Relaxed structures: Al0.75Ga0.25As/In0.125Al0.875As on GaAs(001)

Each layer is strained to the substrate's lattice, and an alloy is one quasirandom cell.

A superlattice of the two layers (Al39As48Ga5In4), relaxed in r2SCAN:
96
Lattice="7.9917 0 0 0 7.9917 0 0 0 34.3579" pbc="T T T"
Al 0.017 4.016 0.713
Al 0.018 7.969 0.706
Al 3.98 7.967 0.719
Ga 3.979 4.014 0.756
As 6.006 3.998 2.13
As 1.996 7.968 2.15
As 5.996 7.986 2.111
As 1.985 4.016 2.169
Al 1.995 1.992 3.546
Al 5.996 1.992 3.536
Al 5.996 5.997 3.545
Al 1.993 5.997 3.587
As 3.998 1.996 4.955
As 7.988 1.996 4.959
As 4.006 5.994 4.971
As 7.978 5.994 4.978
Ga 4 0.004 6.385
Al 7.989 0.005 6.379
Ga 4 3.991 6.385
Al 7.989 3.99 6.379
As 1.993 0 7.794
As 1.993 3.996 7.797
As 5.998 3.997 7.801
As 5.998 7.991 7.798
Al 1.996 1.997 9.206
Ga 5.993 1.996 9.211
Al 1.996 5.996 9.21
Al 5.993 5.996 9.215
As 0.001 1.996 10.63
As 3.994 1.985 10.616
As 3.995 6.008 10.62
As 7.99 5.998 10.634
Ga 4 3.993 12.007
Al 7.986 3.994 12.042
Al 4 0.004 12.053
Al 7.986 0.004 12.055
As 2.015 3.987 13.427
As 5.974 3.994 13.446
As 2 0.014 13.465
As 5.99 0.004 13.484
Al 2.018 5.98 14.835
Al 2.02 2.017 14.878
Al 5.97 2.016 14.887
Al 5.968 5.979 14.877
As 0.003 2.1 16.248
As 0.018 5.893 16.208
As 3.99 2 16.346
As 3.97 5.994 16.307
Al 0.023 4.015 17.747
In 0.027 7.976 17.742
Al 3.975 4.015 17.754
Al 3.971 7.976 17.751
As 5.998 4.101 19.12
As 1.997 3.999 19.22
As 5.898 7.891 19.207
As 2.095 0.002 19.306
Al 2.011 2.017 20.682
In 5.983 2.021 20.67
Al 2.011 5.979 20.683
Al 5.982 5.976 20.677
As 3.998 5.981 22.118
As 7.99 5.993 22.098
As 0.095 1.999 22.183
As 3.901 2.005 22.203
Al 0.013 4.013 23.558
Al 3.985 4.011 23.559
Al 0.012 7.975 23.559
Al 3.984 7.973 23.561
As 2.01 4.007 24.976
As 5.984 3.996 24.957
As 1.999 7.981 24.995
As 5.993 7.991 24.976
Al 2.015 2.01 26.393
Al 5.977 2.009 26.393
Al 2.013 5.983 26.392
Al 5.976 5.982 26.39
As 0.008 5.899 27.749
As 0.002 2.091 27.769
As 3.983 5.996 27.833
As 3.995 1.995 27.854
Al 0.019 4.008 29.268
Al 3.981 4.008 29.268
In 0.024 7.979 29.283
Al 3.978 7.979 29.274
As 5.997 4.092 30.643
As 2.001 3.995 30.73
As 5.893 7.893 30.745
As 2.105 0.003 30.834
Al 2.017 2.023 32.204
In 5.979 2.024 32.206
Al 2.015 5.97 32.198
Al 5.978 5.965 32.2
As 0.002 5.988 33.606
As 3.995 5.971 33.642
As 0.102 2 33.702
As 3.898 2.013 33.737
